Relaxed structures from a DFT study of Pb on Ru's site at the coherent twin boundary on (10-11) in Ru (P63/mmc)

They can include metastable forms and reference structures, such as a clean host or a free molecule. Learned potentials proposed many of the starting structures, and made any amorphous part.

A guest at one site (PbRu251), relaxed in r2SCAN:
252
Lattice="0 -9.7272 0 9.465 4.8636 0 0 0 37.0777" pbc="T T T"
Ru 0 -4.647 0.79
Ru 2.705 -4.647 0.79
Ru 5.409 -4.648 0.789
Ru 8.113 -4.646 0.79
Ru 1.352 0.216 0.79
Ru 4.056 0.217 0.79
Ru 6.76 0.216 0.789
Ru 0.001 -7.266 1.131
Ru 2.704 -7.266 1.131
Ru 1.352 -2.405 1.13
Ru 4.057 -2.404 1.133
Ru 6.761 -2.401 1.129
Ru 5.409 2.463 1.129
Ru 8.112 2.459 1.133
Ru 1.352 -5.773 2.837
Ru 4.059 -5.769 2.835
Ru 6.759 -5.772 2.839
Ru 0 -0.91 2.831
Ru 2.705 -0.91 2.831
Ru 5.41 -0.909 2.839
Ru 8.11 -0.906 2.835
Ru 1.352 -8.394 3.184
Ru 2.707 -3.53 3.179
Ru 5.411 -3.526 3.18
Ru 8.11 -3.531 3.181
Ru 4.059 1.332 3.181
Ru 6.758 1.337 3.18
Ru 9.462 1.334 3.179
Ru 2.711 -6.915 4.896
Ru 5.409 -6.91 4.903
Ru 9.458 -2.051 4.896
Ru 1.352 -2.043 4.905
Ru 4.06 -2.042 4.902
Ru 6.76 -2.046 4.903
Ru 8.109 2.822 4.902
Ru 1.352 -4.655 5.24
Ru 4.046 -4.662 5.227
Ru 6.763 -4.659 5.225
Ru 9.448 -4.674 5.207
Ru 2.722 0.189 5.207
Ru 5.406 0.204 5.225
Ru 8.123 0.202 5.227
Ru 1.352 -8.082 6.837
Ru 2.707 -3.158 6.935
Ru 5.41 -3.172 6.931
Ru 8.113 -3.175 6.926
Ru 4.056 1.689 6.926
Ru 6.76 1.692 6.931
Ru 9.463 1.706 6.935
Ru 2.776 -5.715 7.241
Ru 9.394 -0.851 7.241
Ru 5.415 -5.75 7.317
Ru 1.352 -0.881 7.336
Ru 4.062 -0.895 7.309
Ru 6.754 -0.886 7.317
Ru 8.107 3.968 7.309
Pb 1.352 -6.917 9.217
Ru 4.109 -6.938 9.217
Ru 9.43 -4.4 9.217
Ru 4.059 -4.321 9.217
Ru 6.758 -4.328 9.217
Ru 1.352 -4.208 9.217
Ru 2.726 -2.077 9.217
Ru 5.41 -2.078 9.217
Ru 8.06 -2.074 9.217
Ru 2.739 0.464 9.217
Ru 5.411 0.535 9.217
Ru 8.11 0.542 9.217
Ru 6.759 2.786 9.217
Ru 9.444 2.787 9.217
Ru 5.415 -5.75 11.116
Ru 1.352 -0.881 11.098
Ru 4.062 -0.895 11.125
Ru 6.754 -0.886 11.116
Ru 8.107 3.968 11.125
Ru 2.776 -5.715 11.192
Ru 9.394 -0.851 11.192
Ru 2.707 -3.158 11.499
Ru 5.41 -3.172 11.503
Ru 8.113 -3.175 11.507
Ru 4.056 1.689 11.507
Ru 6.76 1.692 11.503
Ru 9.463 1.706 11.499
Ru 1.352 -8.082 11.597
Ru 1.352 -4.655 13.194
Ru 4.046 -4.662 13.207
Ru 6.763 -4.659 13.209
Ru 9.448 -4.674 13.226
Ru 2.722 0.189 13.226
Ru 5.406 0.204 13.209
Ru 8.123 0.202 13.207
Ru 2.711 -6.915 13.537
Ru 5.409 -6.91 13.53
Ru 9.458 -2.051 13.537
Ru 1.352 -2.043 13.528
Ru 4.06 -2.042 13.531
Ru 6.76 -2.046 13.53
Ru 8.109 2.822 13.531
Ru 1.352 -8.394 15.25
Ru 2.707 -3.53 15.254
Ru 5.411 -3.526 15.253
Ru 8.11 -3.531 15.253
Ru 4.059 1.332 15.253
Ru 6.758 1.337 15.253
Ru 9.462 1.334 15.254
Ru 1.352 -5.773 15.596
Ru 4.059 -5.769 15.598
Ru 6.759 -5.772 15.595
Ru 0 -0.91 15.602
Ru 2.705 -0.91 15.602
Ru 5.41 -0.909 15.595
Ru 8.11 -0.906 15.598
Ru 0.001 -7.266 17.302
Ru 2.704 -7.266 17.302
Ru 1.352 -2.405 17.304
Ru 4.057 -2.404 17.3
Ru 6.761 -2.401 17.304
Ru 5.409 2.463 17.304
Ru 8.112 2.459 17.3
Ru 0 -4.647 17.643
Ru 2.705 -4.647 17.643
Ru 5.409 -4.648 17.644
Ru 8.113 -4.646 17.643
Ru 1.352 0.216 17.643
Ru 4.056 0.217 17.643
Ru 6.76 0.216 17.644
Ru 1.352 -6.137 19.354
Ru 4.057 -6.138 19.353
Ru 6.761 -6.137 19.356
Ru 0.001 -1.275 19.356
Ru 2.704 -1.275 19.356
Ru 5.408 -1.273 19.356
Ru 8.112 -1.274 19.353
Ru 0 -8.382 19.695
Ru 1.352 -3.519 19.695
Ru 4.057 -3.518 19.695
Ru 6.76 -3.518 19.696
Ru 2.705 1.345 19.695
Ru 5.409 1.346 19.696
Ru 8.113 1.345 19.695
Ru 0.001 -5.012 21.401
Ru 2.704 -5.012 21.401
Ru 5.408 -5.013 21.4
Ru 8.113 -5.013 21.399
Ru 1.352 -0.15 21.4
Ru 4.057 -0.15 21.399
Ru 6.761 -0.149 21.4
Ru 1.352 -7.255 21.746
Ru 4.056 -7.255 21.745
Ru 0 -2.391 21.747
Ru 2.705 -2.391 21.747
Ru 5.409 -2.392 21.747
Ru 8.114 -2.392 21.745
Ru 6.761 2.472 21.747
Ru 0.001 -8.741 23.465
Ru 1.352 -3.878 23.464
Ru 4.057 -3.878 23.464
Ru 6.761 -3.877 23.465
Ru 2.704 0.986 23.465
Ru 5.408 0.986 23.465
Ru 8.113 0.986 23.464
Ru 0 -6.124 23.785
Ru 2.705 -6.124 23.785
Ru 5.409 -6.124 23.785
Ru 1.352 -1.26 23.785
Ru 4.056 -1.26 23.785
Ru 6.76 -1.26 23.785
Ru 8.113 3.604 23.785
Ru 1.352 -7.614 25.481
Ru 4.057 -7.614 25.482
Ru 0 -2.749 25.482
Ru 2.704 -2.749 25.482
Ru 5.408 -2.75 25.482
Ru 8.113 -2.75 25.482
Ru 6.761 2.114 25.482
Ru 1.352 -5.036 25.871
Ru 4.056 -5.036 25.872
Ru 6.761 -5.036 25.871
Ru 0 -0.172 25.872
Ru 2.704 -0.172 25.872
Ru 5.409 -0.172 25.871
Ru 8.113 -0.172 25.872
Ru 1.352 -8.705 27.756
Ru 0 -6.466 27.756
Ru 2.704 -6.466 27.756
Ru 5.408 -6.465 27.756
Ru 0 -3.842 27.756
Ru 2.704 -3.842 27.756
Ru 5.409 -3.841 27.756
Ru 8.113 -3.841 27.756
Ru 1.352 -1.602 27.756
Ru 4.056 -1.602 27.756
Ru 6.761 -1.602 27.756
Ru 4.056 1.022 27.756
Ru 6.761 1.022 27.756
Ru 8.113 3.262 27.756
Ru 1.352 -5.036 29.64
Ru 4.056 -5.036 29.64
Ru 6.761 -5.036 29.64
Ru 0 -0.172 29.639
Ru 2.704 -0.172 29.639
Ru 5.409 -0.172 29.64
Ru 8.113 -0.172 29.64
Ru 1.352 -7.614 30.03
Ru 4.057 -7.614 30.029
Ru 0 -2.749 30.029
Ru 2.704 -2.749 30.029
Ru 5.408 -2.75 30.03
Ru 8.113 -2.75 30.029
Ru 6.761 2.114 30.03
Ru 0 -6.124 31.726
Ru 2.705 -6.124 31.726
Ru 5.409 -6.124 31.726
Ru 1.352 -1.26 31.726
Ru 4.056 -1.26 31.726
Ru 6.76 -1.26 31.726
Ru 8.113 3.604 31.726
Ru 0.001 -8.741 32.046
Ru 1.352 -3.878 32.047
Ru 4.057 -3.878 32.047
Ru 6.761 -3.877 32.047
Ru 2.704 0.986 32.046
Ru 5.408 0.986 32.047
Ru 8.113 0.986 32.047
Ru 1.352 -7.255 33.765
Ru 4.056 -7.255 33.766
Ru 0 -2.391 33.764
Ru 2.705 -2.391 33.764
Ru 5.409 -2.392 33.765
Ru 8.114 -2.392 33.766
Ru 6.761 2.472 33.765
Ru 0.001 -5.012 34.111
Ru 2.704 -5.012 34.111
Ru 5.408 -5.013 34.111
Ru 8.113 -5.013 34.112
Ru 1.352 -0.15 34.111
Ru 4.057 -0.15 34.112
Ru 6.761 -0.149 34.111
Ru 0 -8.382 35.816
Ru 1.352 -3.519 35.816
Ru 4.057 -3.518 35.817
Ru 6.76 -3.518 35.815
Ru 2.705 1.345 35.816
Ru 5.409 1.346 35.815
Ru 8.113 1.345 35.817
Ru 1.352 -6.137 36.157
Ru 4.057 -6.138 36.158
Ru 6.761 -6.137 36.155
Ru 0.001 -1.275 36.156
Ru 2.704 -1.275 36.156
Ru 5.408 -1.273 36.155
Ru 8.112 -1.274 36.158

A guest at one site (PbRu251), relaxed in r2SCAN:
252
Lattice="0 -9.7272 0 9.465 4.8636 0 0 0 37.0777" pbc="T T T"
Ru 0 -4.648 0.789
Ru 2.704 -4.648 0.79
Ru 5.409 -4.648 0.789
Ru 8.113 -4.647 0.787
Ru 1.352 0.218 0.789
Ru 4.057 0.218 0.789
Ru 6.761 0.216 0.787
Ru -0.001 -7.266 1.13
Ru 2.704 -7.264 1.132
Ru 1.353 -2.405 1.129
Ru 4.056 -2.405 1.129
Ru 6.762 -2.404 1.129
Ru 5.409 2.461 1.13
Ru 8.112 2.46 1.129
Ru 1.349 -5.775 2.83
Ru 4.06 -5.775 2.83
Ru 6.762 -5.774 2.835
Ru 2.704 -0.902 2.839
Ru 5.411 -0.911 2.834
Ru 8.112 -0.91 2.835
Ru 9.462 3.953 2.834
Ru 1.35 -8.397 3.178
Ru 2.704 -3.526 3.185
Ru 5.41 -3.534 3.178
Ru 8.111 -3.528 3.181
Ru 4.059 1.33 3.178
Ru 6.763 1.336 3.181
Ru 9.464 1.329 3.178
Ru 2.704 -6.897 4.902
Ru 5.412 -6.91 4.911
Ru 1.345 -2.049 4.886
Ru 4.063 -2.049 4.886
Ru 6.759 -2.045 4.898
Ru 9.462 -2.047 4.911
Ru 8.115 2.819 4.898
Ru 1.347 -4.659 5.217
Ru 4.061 -4.659 5.217
Ru 6.767 -4.659 5.224
Ru 9.462 -4.663 5.213
Ru 2.704 0.201 5.222
Ru 5.412 0.2 5.213
Ru 8.107 0.205 5.224
Ru 1.332 -8.004 6.876
Ru 2.704 -3.171 6.912
Ru 5.416 -3.183 6.93
Ru 8.121 -3.17 6.941
Ru 4.077 1.723 6.876
Ru 6.753 1.693 6.941
Ru 9.457 1.68 6.93
Ru 1.323 -0.949 7.245
Ru 4.085 -0.949 7.245
Ru 2.704 -5.749 7.318
Ru 5.411 -5.737 7.32
Ru 6.761 -0.889 7.319
Ru 9.463 -0.873 7.32
Ru 8.112 3.975 7.319
Ru 1.334 -6.877 9.217
Ru 4.075 -6.877 9.217
Ru 1.331 -4.311 9.217
Ru 4.077 -4.311 9.217
Ru 6.76 -4.297 9.217
Ru 9.374 -4.309 9.217
Ru 2.704 -2.155 9.217
Ru 0.009 -2.062 9.217
Ru 5.4 -2.062 9.217
Ru 8.104 -2.053 9.217
Pb 2.704 0.538 9.217
Ru 5.5 0.555 9.217
Ru 8.113 0.567 9.217
Ru 6.77 2.811 9.217
Ru 2.704 -5.749 11.116
Ru 5.411 -5.737 11.114
Ru 6.761 -0.889 11.115
Ru 9.463 -0.873 11.114
Ru 8.112 3.975 11.115
Ru 1.323 -0.949 11.188
Ru 4.085 -0.949 11.188
Ru 2.704 -3.171 11.521
Ru 5.416 -3.183 11.504
Ru 8.121 -3.17 11.493
Ru 6.753 1.693 11.493
Ru 9.457 1.68 11.504
Ru 1.332 -8.004 11.558
Ru 4.077 1.723 11.558
Ru 1.347 -4.659 13.216
Ru 4.061 -4.659 13.216
Ru 6.767 -4.659 13.209
Ru 9.462 -4.663 13.22
Ru 2.704 0.201 13.211
Ru 5.412 0.2 13.22
Ru 8.107 0.205 13.209
Ru 2.704 -6.897 13.532
Ru 5.412 -6.91 13.522
Ru 1.345 -2.049 13.548
Ru 4.063 -2.049 13.548
Ru 6.759 -2.045 13.535
Ru 9.462 -2.047 13.522
Ru 8.115 2.819 13.535
Ru 2.704 -3.526 15.249
Ru 1.35 -8.397 15.255
Ru 5.41 -3.534 15.256
Ru 8.111 -3.528 15.253
Ru 4.059 1.33 15.255
Ru 6.763 1.336 15.253
Ru 9.464 1.329 15.256
Ru 1.349 -5.775 15.603
Ru 4.06 -5.775 15.603
Ru 6.762 -5.774 15.599
Ru 2.704 -0.902 15.594
Ru 5.411 -0.911 15.6
Ru 8.112 -0.91 15.599
Ru 9.462 3.953 15.6
Ru -0.001 -7.266 17.303
Ru 2.704 -7.264 17.302
Ru 1.353 -2.405 17.304
Ru 4.056 -2.405 17.304
Ru 6.762 -2.404 17.305
Ru 5.409 2.461 17.303
Ru 8.112 2.46 17.305
Ru 0 -4.648 17.644
Ru 2.704 -4.648 17.643
Ru 5.409 -4.648 17.644
Ru 8.113 -4.647 17.647
Ru 1.352 0.218 17.645
Ru 4.057 0.218 17.645
Ru 6.761 0.216 17.647
Ru 1.351 -6.139 19.356
Ru 4.057 -6.139 19.356
Ru 6.761 -6.137 19.356
Ru 0.001 -1.275 19.356
Ru 2.704 -1.273 19.354
Ru 5.408 -1.275 19.356
Ru 8.112 -1.274 19.356
Ru -0.001 -8.382 19.694
Ru 1.352 -3.519 19.696
Ru 4.056 -3.519 19.696
Ru 6.761 -3.519 19.697
Ru 2.704 1.345 19.696
Ru 5.409 1.345 19.694
Ru 8.113 1.345 19.697
Ru 0 -5.014 21.401
Ru 2.704 -5.012 21.4
Ru 5.408 -5.014 21.401
Ru 8.113 -5.014 21.401
Ru 1.351 -0.15 21.401
Ru 4.057 -0.15 21.401
Ru 6.76 -0.15 21.401
Ru 1.353 -7.256 21.748
Ru 4.055 -7.256 21.748
Ru 0 -2.392 21.746
Ru 2.704 -2.392 21.746
Ru 5.409 -2.392 21.746
Ru 8.113 -2.392 21.747
Ru 6.761 2.471 21.747
Ru 0 -8.742 23.465
Ru 1.352 -3.878 23.465
Ru 4.056 -3.878 23.465
Ru 6.761 -3.878 23.465
Ru 2.704 0.986 23.465
Ru 5.408 0.985 23.465
Ru 8.113 0.986 23.465
Ru 0 -6.124 23.785
Ru 2.704 -6.125 23.785
Ru 5.409 -6.124 23.785
Ru 1.352 -1.261 23.786
Ru 4.056 -1.261 23.786
Ru 6.761 -1.261 23.786
Ru 8.113 3.603 23.786
Ru 1.352 -7.614 25.482
Ru 4.057 -7.614 25.482
Ru 0 -2.751 25.482
Ru 2.704 -2.75 25.482
Ru 5.408 -2.751 25.482
Ru 8.113 -2.75 25.482
Ru 6.761 2.113 25.482
Ru 1.352 -5.036 25.872
Ru 4.056 -5.036 25.872
Ru 6.761 -5.036 25.872
Ru 0 -0.173 25.872
Ru 2.704 -0.173 25.872
Ru 5.409 -0.173 25.872
Ru 8.113 -0.173 25.872
Ru 1.352 -8.706 27.756
Ru 0 -6.466 27.756
Ru 2.704 -6.466 27.756
Ru 5.408 -6.466 27.756
Ru 0 -3.842 27.756
Ru 2.704 -3.843 27.756
Ru 5.409 -3.842 27.756
Ru 8.113 -3.842 27.756
Ru 1.353 -1.602 27.756
Ru 4.056 -1.602 27.756
Ru 6.761 -1.603 27.756
Ru 4.057 1.021 27.756
Ru 6.76 1.021 27.756
Ru 8.112 3.261 27.756
Ru 1.352 -5.036 29.64
Ru 4.056 -5.036 29.64
Ru 6.761 -5.036 29.639
Ru 0 -0.173 29.64
Ru 2.704 -0.173 29.639
Ru 5.409 -0.173 29.64
Ru 8.113 -0.173 29.639
Ru 1.352 -7.614 30.029
Ru 4.057 -7.614 30.029
Ru 0 -2.751 30.029
Ru 2.704 -2.75 30.029
Ru 5.408 -2.751 30.029
Ru 8.113 -2.75 30.029
Ru 6.761 2.113 30.029
Ru 0 -6.124 31.726
Ru 2.704 -6.125 31.726
Ru 5.409 -6.124 31.726
Ru 1.352 -1.261 31.725
Ru 4.056 -1.261 31.725
Ru 6.761 -1.261 31.725
Ru 8.113 3.603 31.725
Ru 0 -8.742 32.046
Ru 1.352 -3.878 32.046
Ru 4.056 -3.878 32.046
Ru 6.761 -3.878 32.046
Ru 2.704 0.986 32.046
Ru 5.408 0.985 32.046
Ru 8.113 0.986 32.046
Ru 1.353 -7.256 33.763
Ru 4.055 -7.256 33.763
Ru 0 -2.392 33.765
Ru 2.704 -2.392 33.765
Ru 5.409 -2.392 33.765
Ru 8.113 -2.392 33.764
Ru 6.761 2.471 33.764
Ru 0 -5.014 34.111
Ru 2.704 -5.012 34.111
Ru 5.408 -5.014 34.111
Ru 8.113 -5.014 34.11
Ru 1.351 -0.15 34.111
Ru 4.057 -0.15 34.111
Ru 6.76 -0.15 34.11
Ru -0.001 -8.382 35.817
Ru 1.352 -3.519 35.815
Ru 4.056 -3.519 35.815
Ru 6.761 -3.519 35.814
Ru 2.704 1.345 35.816
Ru 5.409 1.345 35.817
Ru 8.113 1.345 35.814
Ru 1.351 -6.139 36.155
Ru 4.057 -6.139 36.155
Ru 6.761 -6.137 36.155
Ru 0.001 -1.275 36.155
Ru 2.704 -1.273 36.157
Ru 5.408 -1.275 36.155
Ru 8.112 -1.274 36.155

A guest at one site (PbRu251), relaxed in r2SCAN:
252
Lattice="0 -9.7272 0 9.465 4.8636 0 0 0 37.0777" pbc="T T T"
Ru 2.704 -4.648 0.788
Ru 5.411 -4.645 0.787
Ru 8.111 -4.648 0.789
Ru 1.352 0.214 0.785
Ru 4.056 0.214 0.785
Ru 6.763 0.216 0.789
Ru 9.463 0.219 0.787
Ru 2.704 -7.263 1.13
Ru 1.35 -2.405 1.125
Ru 4.059 -2.405 1.125
Ru 6.762 -2.4 1.127
Ru 9.461 -2.404 1.128
Ru 5.412 2.46 1.128
Ru 8.112 2.464 1.127
Ru 1.347 -5.783 2.825
Ru 4.062 -5.783 2.825
Ru 6.763 -5.772 2.837
Ru 2.704 -0.906 2.834
Ru 5.412 -0.904 2.835
Ru 8.111 -0.908 2.837
Ru 9.461 3.96 2.835
Ru 1.341 -8.403 3.173
Ru 0.008 -3.533 3.182
Ru 2.704 -3.523 3.192
Ru 5.401 -3.533 3.182
Ru 8.117 -3.526 3.183
Ru 4.068 1.324 3.173
Ru 6.756 1.337 3.183
Ru 2.704 -6.952 4.846
Ru 5.41 -6.914 4.913
Ru 9.464 -2.051 4.913
Ru 1.343 -2.029 4.907
Ru 4.065 -2.029 4.907
Ru 6.762 -2.045 4.908
Ru 8.112 2.819 4.908
Ru 6.756 -4.664 5.228
Ru 9.453 -4.665 5.22
Ru 1.305 -4.632 5.168
Ru 4.103 -4.632 5.168
Ru 2.704 0.212 5.237
Ru 5.42 0.198 5.22
Ru 8.117 0.2 5.228
Ru 1.32 -8.089 6.926
Ru 0 -3.163 6.936
Ru 5.408 -3.163 6.936
Ru 8.098 -3.172 6.935
Ru 2.704 -3.024 6.912
Ru 4.089 1.638 6.926
Ru 6.775 1.691 6.935
Pb 2.704 -5.658 7.314
Ru 5.491 -5.742 7.322
Ru 1.336 -0.875 7.336
Ru 4.072 -0.875 7.336
Ru 6.765 -0.884 7.335
Ru 9.383 -0.878 7.322
Ru 8.109 3.98 7.335
Ru 0 -9.189 9.23
Ru 6.759 -4.316 9.238
Ru 2.704 -2.064 9.231
Ru 5.422 -2.06 9.225
Ru 8.112 -2.083 9.226
Ru 5.408 0.538 9.23
Ru 8.114 0.548 9.238
Ru 6.761 2.78 9.226
Ru 9.452 2.803 9.225
Ru 1.339 -6.968 9.256
Ru 4.069 -6.968 9.256
Ru 2.704 0.55 9.254
Ru 1.315 -4.269 9.355
Ru 4.094 -4.269 9.355
Ru 2.704 -5.75 11.118
Ru 5.411 -5.761 11.129
Ru 1.348 -0.89 11.118
Ru 4.061 -0.89 11.118
Ru 6.758 -0.893 11.123
Ru 9.463 -0.898 11.129
Ru 8.115 3.971 11.123
Ru 1.346 -8.047 11.52
Ru 2.704 -3.172 11.502
Ru 5.41 -3.183 11.495
Ru 8.114 -3.174 11.512
Ru 4.062 1.68 11.52
Ru 6.759 1.689 11.512
Ru 9.464 1.68 11.495
Ru 1.351 -4.666 13.212
Ru 4.058 -4.666 13.212
Ru 6.758 -4.662 13.209
Ru 9.461 -4.667 13.213
Ru 2.704 0.207 13.205
Ru 5.413 0.196 13.213
Ru 8.115 0.201 13.209
Ru 2.704 -6.91 13.527
Ru 5.41 -6.913 13.533
Ru 1.349 -2.045 13.533
Ru 4.06 -2.045 13.533
Ru 6.763 -2.045 13.533
Ru 9.463 -2.05 13.533
Ru 8.11 2.818 13.533
Ru 1.352 -8.396 15.249
Ru 0 -3.532 15.248
Ru 2.704 -3.531 15.246
Ru 5.408 -3.532 15.248
Ru 8.113 -3.534 15.25
Ru 4.056 1.331 15.249
Ru 6.761 1.33 15.25
Ru 1.353 -5.774 15.596
Ru 4.056 -5.774 15.596
Ru 6.76 -5.774 15.596
Ru 0.001 -0.912 15.594
Ru 2.704 -0.911 15.59
Ru 5.408 -0.912 15.594
Ru 8.113 -0.911 15.596
Ru 0.001 -7.27 17.299
Ru 2.704 -7.268 17.299
Ru 1.352 -2.406 17.299
Ru 4.057 -2.406 17.299
Ru 6.761 -2.405 17.3
Ru 5.408 2.458 17.299
Ru 8.113 2.459 17.3
Ru -0.001 -4.65 17.639
Ru 2.704 -4.65 17.64
Ru 5.409 -4.65 17.639
Ru 8.113 -4.65 17.642
Ru 1.353 0.214 17.641
Ru 4.056 0.214 17.641
Ru 6.761 0.214 17.642
Ru 1.352 -6.14 19.351
Ru 4.057 -6.14 19.351
Ru 6.761 -6.14 19.352
Ru 0 -1.277 19.351
Ru 2.704 -1.275 19.351
Ru 5.408 -1.277 19.351
Ru 8.113 -1.276 19.352
Ru 0 -8.384 19.691
Ru 1.353 -3.52 19.692
Ru 4.056 -3.52 19.692
Ru 6.76 -3.52 19.692
Ru 2.704 1.343 19.691
Ru 5.408 1.343 19.691
Ru 8.113 1.343 19.692
Ru 0 -5.015 21.396
Ru 2.704 -5.015 21.397
Ru 5.408 -5.015 21.396
Ru 8.113 -5.015 21.397
Ru 1.352 -0.151 21.396
Ru 4.056 -0.151 21.396
Ru 6.761 -0.151 21.397
Ru 1.352 -7.257 21.743
Ru 4.056 -7.257 21.743
Ru -0.001 -2.393 21.743
Ru 2.704 -2.394 21.742
Ru 5.409 -2.393 21.743
Ru 8.113 -2.393 21.744
Ru 6.76 2.47 21.744
Ru 0 -8.742 23.461
Ru 1.352 -3.878 23.461
Ru 4.056 -3.878 23.461
Ru 6.761 -3.879 23.461
Ru 2.704 0.985 23.462
Ru 5.408 0.985 23.461
Ru 8.112 0.985 23.461
Ru 0 -6.125 23.781
Ru 2.704 -6.125 23.782
Ru 5.409 -6.125 23.781
Ru 1.352 -1.26 23.782
Ru 4.056 -1.26 23.782
Ru 6.76 -1.261 23.782
Ru 8.113 3.603 23.782
Ru 1.352 -7.614 25.478
Ru 4.056 -7.614 25.478
Ru 0 -2.751 25.478
Ru 2.704 -2.751 25.478
Ru 5.408 -2.751 25.478
Ru 8.113 -2.75 25.478
Ru 6.761 2.113 25.478
Ru 1.352 -5.036 25.868
Ru 4.056 -5.036 25.868
Ru 6.76 -5.037 25.869
Ru 0 -0.173 25.868
Ru 2.704 -0.173 25.868
Ru 5.409 -0.173 25.868
Ru 8.113 -0.173 25.869
Ru 1.352 -8.706 27.752
Ru 0 -6.466 27.752
Ru 2.704 -6.466 27.753
Ru 5.408 -6.466 27.752
Ru 0 -3.842 27.752
Ru 2.704 -3.842 27.753
Ru 5.408 -3.842 27.752
Ru 8.113 -3.842 27.752
Ru 1.352 -1.602 27.752
Ru 4.057 -1.602 27.752
Ru 6.761 -1.602 27.752
Ru 4.057 1.021 27.752
Ru 6.761 1.022 27.752
Ru 8.113 3.262 27.752
Ru 1.352 -5.036 29.636
Ru 4.056 -5.036 29.636
Ru 6.761 -5.036 29.636
Ru 0 -0.172 29.637
Ru 2.704 -0.172 29.636
Ru 5.408 -0.172 29.637
Ru 8.113 -0.172 29.636
Ru 1.352 -7.613 30.026
Ru 4.056 -7.613 30.026
Ru 0 -2.75 30.027
Ru 2.704 -2.751 30.027
Ru 5.409 -2.75 30.027
Ru 8.113 -2.75 30.026
Ru 6.761 2.113 30.026
Ru 0 -6.124 31.724
Ru 2.704 -6.124 31.724
Ru 5.408 -6.124 31.724
Ru 1.352 -1.26 31.723
Ru 4.057 -1.26 31.723
Ru 6.761 -1.26 31.723
Ru 8.113 3.603 31.723
Ru 0 -8.741 32.044
Ru 1.353 -3.877 32.043
Ru 4.055 -3.877 32.043
Ru 6.761 -3.877 32.044
Ru 2.704 0.986 32.043
Ru 5.409 0.986 32.044
Ru 8.113 0.986 32.044
Ru 1.352 -7.256 33.762
Ru 4.057 -7.256 33.762
Ru 0 -2.391 33.763
Ru 2.704 -2.391 33.762
Ru 5.409 -2.391 33.763
Ru 8.113 -2.391 33.761
Ru 6.761 2.472 33.761
Ru 2.704 -5.012 34.108
Ru 5.41 -5.013 34.109
Ru 8.113 -5.013 34.107
Ru 1.352 -0.15 34.108
Ru 4.057 -0.15 34.108
Ru 6.761 -0.149 34.107
Ru 9.464 -0.15 34.109
Ru 0 -8.381 35.813
Ru 1.352 -3.519 35.813
Ru 4.057 -3.519 35.813
Ru 6.762 -3.519 35.813
Ru 2.704 1.344 35.813
Ru 5.409 1.346 35.813
Ru 8.112 1.345 35.813
Ru 1.352 -6.138 36.155
Ru 4.056 -6.138 36.155
Ru 6.761 -6.136 36.152
Ru 0 -1.275 36.155
Ru 2.704 -1.276 36.152
Ru 5.408 -1.275 36.155
Ru 8.113 -1.273 36.152
